Relaxed surfaces of Ti3VO8 (C222)

Miller indices refer to the conventional cell with roughly a = 5.4 Å, b = 9.1 Å, c = 5.8 Å. A slab's termination, or an adsorbate's site, needn't be the most stable one. Unless it was free, the lattice is the bulk crystal's, which may come from another functional.

A (101) slab with H added as an adsorbate (1 H, 32 O, 12 Ti and 4 V atoms, net moment 5 μB), relaxed in r2SCAN+U with the first 12 atoms held:
49
Lattice="7.8228 0 0 0 9.0102 0 0 0 20.6451" pbc="T T F"
O 3.708 4.075 5.827
O 7.627 0.408 5.902
O 1.6 2.121 5.967
O 5.561 2.397 5.972
O 3.409 0.333 6.21
O 7.339 4.203 6.178
Ti 5.423 4.622 6.196
O 5.483 6.423 6.225
O 1.589 7.153 6.177
V 1.461 8.864 6.194
Ti 7.331 2.212 6.285
Ti 3.372 2.324 6.282
O 5.601 4.754 8.037
Ti 1.754 6.74 8.001
Ti 5.606 6.785 7.998
Ti 3.629 0.043 8.085
O 3.607 2.048 8.11
O 7.519 2.576 8.103
V 7.568 4.504 8.051
O 7.564 6.377 8.086
O 3.629 7.037 8.106
O 1.682 8.716 8.051
O 1.663 4.802 8.174
O 5.54 8.705 8.176
O 3.681 0.358 10.022
O 7.704 4.215 10.029
V 5.69 0.064 10.093
O 5.704 1.982 10.122
O 1.793 2.564 10.124
O 3.747 4.258 10.116
Ti 1.79 4.476 10.082
O 1.823 6.544 10.055
O 5.769 6.959 10.058
O 7.745 0.278 10.161
Ti 3.771 2.251 10.158
Ti 7.656 2.3 10.273
Ti 2.041 6.744 11.82
Ti 5.923 6.709 11.795
Ti 7.791 0.041 11.941
O 7.754 1.883 12.048
O 3.807 2.68 12.033
V 4.012 4.422 11.96
O 2.022 4.862 11.989
O 5.918 8.666 12.03
O 3.866 6.614 12.135
O 0.004 7.018 12.172
O 5.671 4.905 12.277
H 2.577 0.274 12.395
O 1.852 8.651 12.481

A (101) slab with H added as an adsorbate (1 H, 32 O, 12 Ti and 4 V atoms, net moment 5 μB), relaxed in r2SCAN+U with the first 12 atoms held:
49
Lattice="7.8228 0 0 0 9.0102 0 0 0 20.6451" pbc="T T F"
O 3.708 4.075 5.827
O 7.627 0.408 5.902
O 1.6 2.121 5.967
O 5.561 2.397 5.972
O 3.409 0.333 6.21
O 7.339 4.203 6.178
Ti 5.423 4.622 6.196
O 5.483 6.423 6.225
O 1.589 7.153 6.177
V 1.461 8.864 6.194
Ti 7.331 2.212 6.285
Ti 3.372 2.324 6.282
O 5.603 4.75 8.039
Ti 1.729 6.735 8.017
Ti 5.627 6.784 8.004
O 3.599 2.068 8.115
O 7.511 2.582 8.106
V 7.572 4.482 8.061
O 7.566 6.378 8.074
O 3.631 7.04 8.1
O 1.682 8.715 8.051
Ti 3.638 9.002 8.073
O 1.655 4.796 8.21
O 5.549 8.704 8.18
O 3.672 0.354 9.993
O 1.799 6.567 10.042
V 5.684 0.071 10.115
O 5.666 1.998 10.135
Ti 3.715 2.228 10.051
O 1.781 2.585 10.145
O 7.688 4.229 10.054
Ti 1.752 4.508 10.143
O 5.77 6.954 10.05
O 7.731 0.308 10.161
O 3.732 4.259 10.184
Ti 7.613 2.288 10.312
Ti 5.941 6.731 11.795
Ti 2.03 6.913 11.811
Ti 0.032 0.028 11.955
V 3.959 4.601 11.983
O 2.05 4.914 12.041
O 5.918 8.64 12.029
O 7.724 1.893 12.067
O 3.785 2.629 12.067
O 3.874 6.614 12.095
O 7.791 6.953 12.141
O 1.802 8.648 12.348
O 5.599 4.903 12.403
H 3.166 2.168 12.645

A (101) slab (32 O, 12 Ti and 4 V atoms, net moment 4 μB), relaxed in r2SCAN+U with the first 12 atoms held:
48
Lattice="7.8228 0 0 0 9.0102 0 0 0 20.6451" pbc="T T F"
O 3.708 4.075 5.827
O 7.627 0.408 5.902
O 1.6 2.121 5.967
O 5.561 2.397 5.972
O 3.409 0.333 6.21
O 7.339 4.203 6.178
Ti 5.423 4.622 6.196
O 5.483 6.423 6.225
O 1.589 7.153 6.177
V 1.461 8.864 6.194
Ti 7.331 2.212 6.285
Ti 3.372 2.324 6.282
V 7.584 4.496 8.049
O 5.604 4.761 8.039
Ti 1.777 6.728 8.009
Ti 5.64 6.77 8.004
Ti 3.626 0.045 8.061
O 3.576 2.03 8.109
O 7.506 2.583 8.105
O 7.566 6.389 8.077
O 3.639 7.046 8.083
O 1.694 8.721 8.054
O 1.651 4.806 8.19
O 5.55 8.722 8.248
O 3.745 0.323 10.012
O 7.683 4.224 10.036
O 5.749 6.924 10.031
V 5.655 0.081 10.135
O 7.656 0.282 10.108
O 5.667 1.951 10.118
O 1.757 2.557 10.143
O 3.715 4.228 10.124
O 1.832 6.554 10.051
Ti 3.648 2.246 10.224
Ti 1.754 4.521 10.152
Ti 7.593 2.308 10.29
Ti 5.916 6.665 11.765
Ti 2.108 6.869 11.82
Ti 0.079 0.004 11.902
O 5.856 8.691 11.877
O 7.708 1.855 12.035
O 3.781 2.672 12.043
V 3.993 4.425 11.963
O 2.024 4.894 11.998
O 5.675 4.854 12.206
O 3.906 6.585 12.168
O 7.734 7.014 12.188
O 1.83 8.638 12.23

A (101) slab with OH added as an adsorbate (1 H, 33 O, 12 Ti and 4 V atoms, net moment 3 μB), relaxed in r2SCAN+U with the first 12 atoms held:
50
Lattice="7.8228 0 0 0 9.0102 0 0 0 20.6451" pbc="T T F"
O 3.708 4.075 5.827
O 7.627 0.408 5.902
O 1.6 2.121 5.967
O 5.561 2.397 5.972
O 3.409 0.333 6.21
O 7.339 4.203 6.178
Ti 5.423 4.622 6.196
O 5.483 6.423 6.225
O 1.589 7.153 6.177
V 1.461 8.864 6.194
Ti 7.331 2.212 6.285
Ti 3.372 2.324 6.282
O 5.601 4.755 8.04
Ti 1.748 6.728 8.015
Ti 5.642 6.771 8.001
Ti 3.622 0.016 8.073
O 3.588 2.064 8.113
O 7.513 2.575 8.104
V 7.582 4.477 8.065
O 7.563 6.386 8.076
O 3.627 7.051 8.084
O 1.684 8.721 8.056
O 1.646 4.804 8.202
O 5.544 8.717 8.24
O 3.738 0.351 9.99
O 7.686 4.197 10.042
O 5.727 6.907 10.013
V 5.634 0.087 10.136
O 7.641 0.259 10.12
O 5.677 1.955 10.1
Ti 3.691 2.33 10.106
O 1.814 6.552 10.061
O 1.781 2.544 10.158
O 3.679 4.25 10.211
Ti 1.776 4.521 10.169
Ti 7.625 2.286 10.309
Ti 5.849 6.629 11.739
Ti 2.108 6.849 11.833
O 5.812 8.669 11.863
Ti 0.035 8.97 11.917
O 7.704 1.827 12.047
O 3.866 2.638 12.039
O 1.977 4.89 12.024
O 3.898 6.608 12.126
O 5.599 4.759 12.167
O 7.653 6.982 12.19
V 3.941 4.326 12.253
O 1.777 8.597 12.281
O 3.622 4.451 13.999
H 2.749 4.15 14.282

A (101) slab with O added as an adsorbate (33 O, 12 Ti and 4 V atoms, net moment 2 μB), relaxed in r2SCAN+U with the first 12 atoms held:
49
Lattice="7.8228 0 0 0 9.0102 0 0 0 20.6451" pbc="T T F"
O 3.708 4.075 5.827
O 7.627 0.408 5.902
O 1.6 2.121 5.967
O 5.561 2.397 5.972
O 3.409 0.333 6.21
O 7.339 4.203 6.178
Ti 5.423 4.622 6.196
O 5.483 6.423 6.225
O 1.589 7.153 6.177
V 1.461 8.864 6.194
Ti 7.331 2.212 6.285
Ti 3.372 2.324 6.282
O 5.667 4.741 8.04
Ti 1.765 6.765 8.006
Ti 5.61 6.823 8.012
Ti 3.625 0.08 8.08
O 3.577 2.021 8.086
O 7.512 2.565 8.088
V 7.569 4.491 8.1
O 1.549 4.776 8.085
O 7.541 6.377 8.074
O 3.62 7.032 8.071
O 1.675 8.716 8.058
O 5.536 8.724 8.231
O 3.646 4.184 9.852
O 7.648 4.21 9.892
O 3.745 0.352 10.007
O 1.817 6.514 10.016
O 5.684 6.917 10.01
O 7.641 0.255 10.13
O 5.69 1.935 10.129
Ti 1.9 4.463 10.084
V 5.613 0.058 10.188
O 1.752 2.543 10.177
Ti 7.649 2.229 10.313
Ti 3.751 2.346 10.265
Ti 5.853 6.56 11.756
Ti 2.018 6.803 11.797
O 5.825 8.641 11.895
Ti 0.05 8.955 11.938
O 7.71 1.813 12.049
O 3.82 2.782 12.023
O 2.008 4.849 11.964
O 7.714 6.957 12.133
O 5.641 4.826 12.202
O 3.85 6.525 12.201
O 1.798 8.583 12.218
V 3.881 4.507 12.572
O 3.76 4.476 14.133

A (101) slab with O added as an adsorbate (33 O, 12 Ti and 4 V atoms, net moment 2 μB), relaxed in r2SCAN+U with the first 12 atoms held:
49
Lattice="7.8228 0 0 0 9.0102 0 0 0 20.6451" pbc="T T F"
O 3.708 4.075 5.827
O 7.627 0.408 5.902
O 1.6 2.121 5.967
O 5.561 2.397 5.972
O 3.409 0.333 6.21
O 7.339 4.203 6.178
Ti 5.423 4.622 6.196
O 5.483 6.423 6.225
O 1.589 7.153 6.177
V 1.461 8.864 6.194
Ti 7.331 2.212 6.285
Ti 3.372 2.324 6.282
O 1.564 8.847 7.91
O 5.596 4.768 8.045
Ti 5.613 6.775 8.02
Ti 3.685 0.075 8.109
O 3.573 2.032 8.072
O 7.5 2.563 8.094
V 7.537 4.469 8.103
O 1.625 4.818 8.14
O 7.546 6.405 8.076
Ti 1.719 6.66 8.071
O 3.571 7.11 8.074
O 5.535 8.735 8.221
O 3.648 4.187 9.925
O 3.736 0.348 9.991
O 7.689 4.187 10.006
O 1.811 6.56 10.028
O 5.678 6.932 10.015
O 7.635 0.257 10.148
O 5.684 1.93 10.147
Ti 1.863 4.455 10.141
V 5.624 0.062 10.2
O 1.771 2.527 10.21
Ti 3.746 2.377 10.306
Ti 7.638 2.287 10.351
Ti 5.867 6.565 11.764
Ti 2.039 6.834 11.822
O 5.819 8.649 11.904
Ti 0.046 8.975 11.948
O 2.005 4.878 11.999
O 7.699 1.826 12.08
O 3.822 2.776 12.073
O 7.711 6.973 12.149
O 5.641 4.836 12.215
O 3.857 6.547 12.207
O 1.799 8.601 12.244
V 3.883 4.513 12.585
O 3.764 4.504 14.146

A (101) slab with O2H added as an adsorbate (1 H, 34 O, 12 Ti and 4 V atoms, net moment 3 μB), relaxed in r2SCAN+U with the first 12 atoms held:
51
Lattice="7.8228 0 0 0 9.0102 0 0 0 20.6451" pbc="T T F"
O 3.708 4.075 5.827
O 7.627 0.408 5.902
O 1.6 2.121 5.967
O 5.561 2.397 5.972
O 3.409 0.333 6.21
O 7.339 4.203 6.178
Ti 5.423 4.622 6.196
O 5.483 6.423 6.225
O 1.589 7.153 6.177
V 1.461 8.864 6.194
Ti 7.331 2.212 6.285
Ti 3.372 2.324 6.282
O 5.614 4.757 8.041
Ti 1.738 6.745 8.021
Ti 5.663 6.769 8.003
O 3.592 2.063 8.111
O 7.507 2.573 8.109
V 7.588 4.465 8.071
O 7.566 6.403 8.088
O 3.627 7.053 8.079
O 1.681 8.722 8.056
Ti 3.634 9.005 8.072
O 1.635 4.808 8.194
O 5.552 8.719 8.24
O 3.743 0.342 9.981
O 7.701 4.202 10.043
O 5.694 6.92 10.021
V 5.626 0.086 10.146
O 7.638 0.264 10.128
O 5.671 1.958 10.121
Ti 3.709 2.357 10.059
O 3.681 4.223 10.107
Ti 1.813 4.516 10.149
O 1.836 6.547 10.071
O 1.782 2.541 10.167
Ti 7.636 2.295 10.324
Ti 5.845 6.621 11.744
Ti 2.113 6.859 11.845
O 5.815 8.672 11.875
Ti 0.028 8.97 11.919
O 2.047 4.877 12.031
O 7.7 1.826 12.058
O 3.829 2.682 12.067
O 5.563 4.771 12.118
O 3.891 6.621 12.209
O 7.657 6.969 12.176
O 1.774 8.6 12.289
V 3.899 4.337 12.353
O 4.042 4.414 14.153
H 3.151 2.775 14.499
O 2.838 3.698 14.477

A (101) slab with O2H added as an adsorbate (1 H, 34 O, 12 Ti and 4 V atoms, net moment 3 μB), relaxed in r2SCAN+U with the first 12 atoms held:
51
Lattice="7.8228 0 0 0 9.0102 0 0 0 20.6451" pbc="T T F"
O 3.708 4.075 5.827
O 7.627 0.408 5.902
O 1.6 2.121 5.967
O 5.561 2.397 5.972
O 3.409 0.333 6.21
O 7.339 4.203 6.178
Ti 5.423 4.622 6.196
O 5.483 6.423 6.225
O 1.589 7.153 6.177
V 1.461 8.864 6.194
Ti 7.331 2.212 6.285
Ti 3.372 2.324 6.282
O 5.604 4.756 8.039
Ti 1.742 6.727 8.012
Ti 5.646 6.773 8.002
Ti 3.626 0 8.073
O 3.592 2.063 8.116
O 7.505 2.573 8.105
V 7.581 4.473 8.066
O 7.564 6.387 8.08
O 3.627 7.047 8.081
O 1.682 8.717 8.056
O 1.643 4.801 8.192
O 5.545 8.716 8.24
O 3.737 0.341 9.985
O 7.695 4.194 10.039
O 5.72 6.922 10.016
O 7.636 0.262 10.119
O 5.665 1.955 10.127
Ti 3.69 2.339 10.068
O 3.685 4.227 10.144
O 1.821 6.543 10.06
V 5.624 0.078 10.152
O 1.78 2.534 10.153
Ti 1.792 4.506 10.154
Ti 7.616 2.288 10.316
Ti 5.858 6.61 11.741
Ti 2.099 6.837 11.83
O 5.818 8.666 11.874
Ti 0.043 8.965 11.91
O 2.008 4.871 12.018
O 7.707 1.821 12.05
O 3.804 2.694 12.075
O 5.617 4.752 12.065
O 3.896 6.568 12.141
O 7.669 6.974 12.182
V 3.939 4.353 12.262
O 1.787 8.588 12.27
O 3.891 4.474 14.068
O 4.531 5.589 14.659
H 4.372 5.397 15.594

A (101) slab with O2H added as an adsorbate (1 H, 34 O, 12 Ti and 4 V atoms, net moment 3 μB), relaxed in r2SCAN+U with the first 12 atoms held:
51
Lattice="7.8228 0 0 0 9.0102 0 0 0 20.6451" pbc="T T F"
O 3.708 4.075 5.827
O 7.627 0.408 5.902
O 1.6 2.121 5.967
O 5.561 2.397 5.972
O 3.409 0.333 6.21
O 7.339 4.203 6.178
Ti 5.423 4.622 6.196
O 5.483 6.423 6.225
O 1.589 7.153 6.177
V 1.461 8.864 6.194
Ti 7.331 2.212 6.285
Ti 3.372 2.324 6.282
O 5.607 4.752 8.041
Ti 1.739 6.73 8.025
Ti 5.65 6.772 8.007
O 3.579 2.067 8.113
O 7.513 2.581 8.106
V 7.587 4.472 8.069
O 7.569 6.387 8.082
O 3.627 7.046 8.077
O 1.683 8.718 8.056
Ti 3.63 8.999 8.058
O 1.653 4.805 8.221
O 5.545 8.715 8.222
O 3.724 0.335 9.978
O 5.705 6.919 10.008
V 5.634 0.095 10.134
O 7.635 0.269 10.122
O 5.661 1.962 10.085
Ti 3.647 2.285 10.064
O 1.763 2.547 10.148
O 7.692 4.213 10.055
O 1.835 6.553 10.079
Ti 1.773 4.544 10.194
Ti 7.603 2.294 10.316
O 3.684 4.215 10.282
Ti 5.816 6.627 11.744
O 5.792 8.704 11.848
Ti 2.159 6.883 11.864
Ti 0.01 8.974 11.925
O 7.673 1.84 12.05
O 2.025 4.909 12.045
O 3.815 2.525 12.051
O 5.546 4.78 12.165
O 3.906 6.769 12.196
O 7.594 7.003 12.222
V 3.906 4.186 12.263
O 1.744 8.613 12.305
O 3.419 4.536 13.996
O 4.506 3.692 14.37
H 5.247 4.316 14.481
